Relaxed surfaces of Ta2Ca4O9 (P-3c1)

Miller indices refer to the conventional cell with roughly a = 5.6 Å, c = 14.8 Å. A slab's termination, or an adsorbate's site, needn't be the most stable one. Unless it was free, the lattice is the bulk crystal's, which may come from another functional.

A (11-20) slab (32 Ca, 72 O and 16 Ta atoms), relaxed in r2SCAN:
120
Lattice="9.7405 0 0 0 14.7365 0 0 0 26.8655" pbc="T T F"
O 5.64 1.201 7.9
O 4.101 6.168 7.9
O 4.87 11.052 8.168
O 3.62 3.643 8.578
O 6.12 3.725 8.578
O 3.431 8.839 8.773
O 6.796 9.214 8.769
O 2.944 12.891 8.769
O 6.309 13.266 8.773
Ca 7.428 0.361 9.013
Ca 2.312 7.007 9.013
Ta 4.915 2.184 9.233
Ca 1.755 2.865 9.162
Ca 7.986 4.504 9.162
Ta 4.825 5.184 9.233
Ca 2.017 10.619 9.208
Ca 7.723 11.486 9.208
Ta 5.04 9.589 9.452
Ta 4.7 12.516 9.452
Ca 8.087 7.7 9.614
Ca 1.654 14.405 9.614
O 3.216 1.283 9.817
O 6.525 6.086 9.817
O 0.059 1.436 9.923
O 9.682 5.932 9.923
O 0 11.052 10.315
O 6.098 1.271 10.517
O 3.642 6.097 10.517
O 3.685 10.894 10.462
O 6.055 11.21 10.462
O 1.23 8.645 10.681
O 8.51 13.46 10.681
O 4.87 3.684 10.844
O 1.309 3.717 11.067
O 8.432 3.651 11.067
O 5.141 8.603 11.171
O 4.599 13.502 11.171
O 8.14 8.657 11.567
O 1.6 13.448 11.567
Ta 9.693 2.152 11.765
Ta 0.048 5.216 11.765
Ta 0.06 9.537 11.892
Ta 9.68 12.568 11.892
Ca 3.129 7.863 12.028
Ca 6.612 14.242 12.028
Ca 3.496 0.515 12.112
Ca 6.501 2.852 12.091
Ca 3.239 4.516 12.091
Ca 6.244 6.853 12.112
Ca 6.449 10.12 12.314
Ca 3.291 11.985 12.314
O 8.233 1.299 12.597
O 1.507 6.07 12.597
O 1.259 11.03 12.639
O 8.481 11.075 12.639
O 1.414 1.349 12.678
O 8.326 6.019 12.678
O 0 3.684 13.189
O 5.309 1.256 13.348
O 4.431 6.113 13.348
O 0.439 8.624 13.518
O 9.301 13.481 13.518
O 4.87 11.052 13.676
O 3.611 3.707 14.226
O 6.13 3.661 14.226
O 6.284 8.717 14.187
O 3.456 13.387 14.187
O 3.363 8.667 14.268
O 6.378 13.438 14.268
Ca 1.579 2.751 14.551
Ca 8.161 4.617 14.551
Ca 7.999 0.495 14.838
Ca 1.741 6.874 14.838
Ca 8.367 7.884 14.753
Ca 1.631 10.221 14.775
Ca 8.11 11.884 14.775
Ca 1.374 14.221 14.753
Ta 4.93 2.169 14.974
Ta 4.81 5.199 14.974
Ta 4.822 9.52 15.1
Ta 4.918 12.585 15.1
O 3.27 1.289 15.299
O 6.471 6.079 15.299
O 0.271 1.235 15.694
O 9.469 6.134 15.694
O 3.561 11.02 15.799
O 6.179 11.085 15.799
O 0 11.052 16.022
O 6.101 1.276 16.184
O 3.64 6.092 16.184
O 1.228 8.639 16.348
O 8.513 13.465 16.348
O 8.556 3.526 16.404
O 1.185 3.842 16.404
O 4.87 3.684 16.551
O 4.929 8.804 16.943
O 4.812 13.3 16.943
O 8.086 8.651 17.048
O 1.654 13.454 17.048
Ca 3.217 0.331 17.252
Ca 6.524 7.037 17.252
Ta 0.17 2.22 17.413
Ta 9.57 5.148 17.413
Ta 0.045 9.553 17.633
Ta 9.696 12.552 17.633
Ca 6.887 3.251 17.657
Ca 2.853 4.118 17.657
Ca 6.625 10.233 17.704
Ca 3.115 11.872 17.704
Ca 2.558 7.729 17.853
Ca 7.183 14.376 17.853
O 8.302 1.47 18.092
O 1.926 1.846 18.097
O 7.814 5.522 18.097
O 1.439 5.898 18.092
O 8.49 11.012 18.288
O 1.25 11.093 18.288
O 0 3.684 18.697
O 0.77 8.569 18.966
O 8.971 13.536 18.966

A (11-20) slab (32 Ca, 72 O and 16 Ta atoms), relaxed in r2SCAN:
120
Lattice="9.7405 0 0 0 14.7365 0 0 0 26.1363" pbc="T T F"
O 0 3.684 7.649
O 6.117 2.992 7.86
O 3.624 4.377 7.86
O 6.12 8.879 7.873
O 3.62 13.226 7.873
O 0.16 8.554 8.029
O 9.58 13.551 8.029
O 3.258 8.509 8.389
O 6.483 13.595 8.389
Ca 1.651 3.059 8.633
Ca 8.09 4.309 8.633
Ca 7.982 7.911 8.694
Ca 1.538 10.105 8.667
Ca 8.202 11.999 8.667
Ca 1.758 14.194 8.694
Ca 8.284 0.334 8.783
Ca 1.457 7.034 8.783
Ta 4.782 9.396 8.99
Ta 4.958 12.709 8.99
O 3.384 1.354 9.07
Ta 5.081 2.161 9.089
Ta 4.659 5.207 9.089
O 6.357 6.014 9.07
O 3.633 11.021 9.406
O 6.107 11.084 9.406
O 0.372 1.31 9.94
O 9.368 6.058 9.94
O 6.305 1.244 10.087
O 3.435 6.124 10.087
O 0 11.052 10.128
O 4.87 3.684 10.327
O 5.1 8.614 10.678
O 1.41 8.702 10.689
O 8.331 13.403 10.689
O 4.641 13.491 10.678
O 8.457 3.649 10.87
O 1.284 3.719 10.87
O 8.121 8.682 10.945
O 1.619 13.423 10.945
Ta 0.086 2.162 11.595
Ta 9.654 5.206 11.595
Ta 9.709 9.522 11.592
Ca 6.496 10.287 11.603
Ca 3.245 11.818 11.603
Ta 0.032 12.583 11.592
Ca 3.21 0.33 11.666
Ca 6.53 7.039 11.666
Ca 3.208 7.765 11.716
Ca 6.533 14.34 11.716
Ca 6.613 2.853 11.843
Ca 3.128 4.516 11.843
O 8.239 1.307 12.311
O 1.502 6.062 12.311
O 1.282 11.046 12.331
O 8.458 11.059 12.331
O 1.445 1.353 12.688
O 8.295 6.015 12.688
O 5.014 1.363 12.783
O 4.726 6.005 12.783
O 4.87 11.052 13.017
O 0 3.684 13.119
O 0.144 8.731 13.353
O 6.316 8.722 13.448
O 3.425 13.383 13.448
O 9.597 13.374 13.353
O 3.588 3.69 13.806
O 6.153 3.678 13.806
O 3.369 8.675 13.826
O 6.372 13.43 13.826
Ca 1.742 10.221 14.293
Ca 7.998 11.884 14.293
Ca 8.078 0.397 14.42
Ca 1.663 6.971 14.42
Ta 4.839 2.153 14.545
Ca 1.626 2.919 14.534
Ca 8.115 4.45 14.534
Ta 4.902 5.215 14.545
Ca 8.08 7.698 14.47
Ta 4.956 9.531 14.542
Ta 4.784 12.574 14.542
Ca 1.66 14.407 14.47
O 3.251 1.314 15.191
O 6.489 6.055 15.191
O 3.586 11.017 15.267
O 6.154 11.088 15.267
O 6.28 1.334 15.447
O 3.461 6.034 15.447
O 0.23 1.245 15.459
O 9.511 6.123 15.459
O 0 11.052 15.809
O 4.87 3.684 16.008
O 1.435 8.612 16.05
O 8.305 13.492 16.05
O 5.243 8.678 16.196
O 4.498 13.426 16.196
O 1.237 3.716 16.73
O 8.504 3.653 16.73
Ta 0.211 9.529 17.047
Ta 9.53 12.576 17.047
Ta 9.653 2.027 17.146
Ta 0.088 5.341 17.146
O 8.254 8.722 17.066
O 1.486 13.383 17.066
Ca 3.112 0.542 17.442
Ca 6.629 6.826 17.442
Ca 3.413 7.702 17.353
Ca 6.327 14.402 17.353
Ca 6.409 2.737 17.47
Ca 3.332 4.631 17.47
Ca 6.521 10.427 17.503
Ca 3.22 11.678 17.503
O 8.128 1.141 17.747
O 1.612 6.227 17.747
O 5.031 1.185 18.107
O 4.71 6.183 18.107
O 1.25 1.51 18.263
O 8.491 5.858 18.263
O 1.247 10.36 18.276
O 8.494 11.745 18.276
O 4.87 11.052 18.487

A (11-20) slab (48 Ca, 108 O and 24 Ta atoms), relaxed in r2SCAN with the first 62 atoms held:
180
Lattice="9.7405 0 0 0 14.7365 0 0 0 31.76" pbc="T T F"
O 4.87 11.052 13.003
O 0 3.684 13.134
O 0.196 8.68 13.367
O 9.544 13.425 13.367
O 6.249 8.68 13.452
O 3.492 13.425 13.452
O 3.596 3.684 13.738
O 6.145 3.684 13.738
O 3.296 8.68 13.791
O 6.445 13.425 13.791
Ca 8.117 0.361 14.474
Ta 4.87 2.158 14.474
Ca 1.623 2.872 14.474
Ca 8.117 4.496 14.474
Ta 4.87 5.211 14.474
Ca 1.623 7.008 14.474
Ca 8.117 7.729 14.474
Ta 4.87 9.526 14.474
Ca 1.623 10.24 14.474
Ca 8.117 11.864 14.474
Ta 4.87 12.579 14.474
Ca 1.623 14.376 14.474
O 3.296 1.312 15.157
O 6.445 6.057 15.157
O 3.596 11.052 15.21
O 6.145 11.052 15.21
O 6.249 1.312 15.496
O 3.492 6.057 15.496
O 0.196 1.312 15.581
O 9.544 6.057 15.581
O 0 11.052 15.814
O 4.87 3.684 15.945
O 5.066 8.68 16.179
O 4.674 13.425 16.179
O 1.379 8.68 16.264
O 8.362 13.425 16.264
O 1.274 3.684 16.55
O 8.466 3.684 16.55
O 8.166 8.68 16.603
O 1.575 13.425 16.603
Ca 3.247 0.361 17.286
Ta 0 2.158 17.286
Ca 6.494 2.872 17.286
Ca 3.247 4.496 17.286
Ta 0 5.211 17.286
Ca 6.494 7.008 17.286
Ca 3.247 7.729 17.286
Ta 0 9.526 17.286
Ca 6.494 10.24 17.286
Ca 3.247 11.864 17.286
Ta 0 12.579 17.286
Ca 6.494 14.376 17.286
O 8.166 1.312 17.969
O 1.575 6.057 17.969
O 1.274 11.052 18.022
O 8.466 11.052 18.022
O 1.379 1.312 18.308
O 8.362 6.057 18.308
O 5.066 1.312 18.393
O 4.674 6.057 18.393
O 4.87 11.052 18.626
O 0 3.684 18.757
O 0 3.684 7.632
O 6.113 3.007 7.847
O 3.627 4.361 7.847
O 6.128 8.875 7.901
O 3.612 13.229 7.901
O 0.159 8.569 8.029
O 9.581 13.536 8.029
O 3.26 8.521 8.4
O 6.481 13.584 8.4
Ca 1.644 3.049 8.62
Ca 8.097 4.319 8.62
Ca 8.278 0.325 8.75
Ca 1.462 7.044 8.75
Ca 7.996 7.927 8.73
Ca 1.533 10.115 8.693
Ca 8.207 11.99 8.693
Ca 1.745 14.178 8.73
Ta 4.787 9.4 9.011
Ta 4.953 12.705 9.011
O 3.378 1.355 9.062
Ta 5.075 2.163 9.067
Ta 4.665 5.206 9.067
O 6.363 6.013 9.062
O 3.632 11.024 9.429
O 6.108 11.081 9.429
O 0.347 1.306 9.935
O 9.393 6.062 9.935
O 6.307 1.247 10.058
O 3.433 6.121 10.058
O 0 11.052 10.173
O 4.87 3.684 10.31
O 5.096 8.621 10.698
O 1.407 8.721 10.688
O 8.333 13.384 10.688
O 4.644 13.484 10.698
O 1.278 3.713 10.861
O 8.463 3.655 10.861
O 8.134 8.696 10.993
O 1.607 13.409 10.993
Ta 0.076 2.159 11.592
Ta 9.664 5.209 11.592
Ta 9.734 9.529 11.645
Ca 6.53 10.308 11.627
Ca 3.211 11.796 11.627
Ta 0.006 12.576 11.645
Ca 3.213 0.306 11.674
Ca 6.527 7.062 11.674
Ca 3.173 7.76 11.7
Ca 6.567 14.345 11.7
Ca 6.629 2.847 11.792
Ca 3.111 4.522 11.792
O 8.236 1.313 12.335
O 1.504 6.055 12.335
O 1.269 11.048 12.41
O 8.471 11.057 12.41
O 1.44 1.344 12.668
O 8.3 6.024 12.668
O 5.053 1.345 12.751
O 4.687 6.024 12.751
O 0.183 8.713 19.009
O 9.558 13.392 19.009
O 6.31 8.712 19.092
O 3.43 13.393 19.092
O 3.601 3.689 19.35
O 6.14 3.68 19.35
O 3.366 8.681 19.425
O 6.374 13.423 19.425
Ca 1.759 10.215 19.968
Ca 7.982 11.89 19.968
Ca 8.044 0.392 20.06
Ta 4.864 2.161 20.115
Ca 1.659 2.94 20.133
Ca 8.081 4.428 20.133
Ta 4.876 5.207 20.115
Ca 1.697 6.976 20.06
Ca 8.083 7.674 20.086
Ca 1.657 14.43 20.086
Ta 4.946 9.528 20.168
Ta 4.794 12.577 20.168
O 3.263 1.328 20.767
O 6.477 6.041 20.767
O 3.592 11.023 20.898
O 6.148 11.081 20.898
O 0.226 1.253 21.062
O 6.278 1.352 21.072
O 3.463 6.016 21.072
O 9.514 6.116 21.062
O 0 11.052 21.45
O 4.87 3.684 21.587
O 1.437 8.615 21.702
O 8.303 13.49 21.702
O 5.218 8.675 21.825
O 4.523 13.43 21.825
O 1.238 3.712 22.331
O 8.502 3.656 22.331
Ta 9.657 2.032 22.749
Ta 0.083 5.336 22.749
O 8.248 8.723 22.698
Ta 0.205 9.531 22.693
Ta 9.536 12.574 22.693
O 1.493 13.381 22.698
Ca 3.125 0.559 23.03
Ca 6.615 6.81 23.03
Ca 3.408 7.693 23.01
Ca 6.332 14.412 23.01
Ca 6.404 2.747 23.067
Ca 3.337 4.621 23.067
Ca 6.514 10.418 23.14
Ca 3.226 11.687 23.14
O 8.13 1.153 23.36
O 1.611 6.215 23.36
O 5.029 1.2 23.731
O 4.711 6.168 23.731
O 1.258 1.507 23.858
O 8.482 5.861 23.858
O 1.243 10.376 23.913
O 8.497 11.729 23.913
O 4.87 11.052 24.128
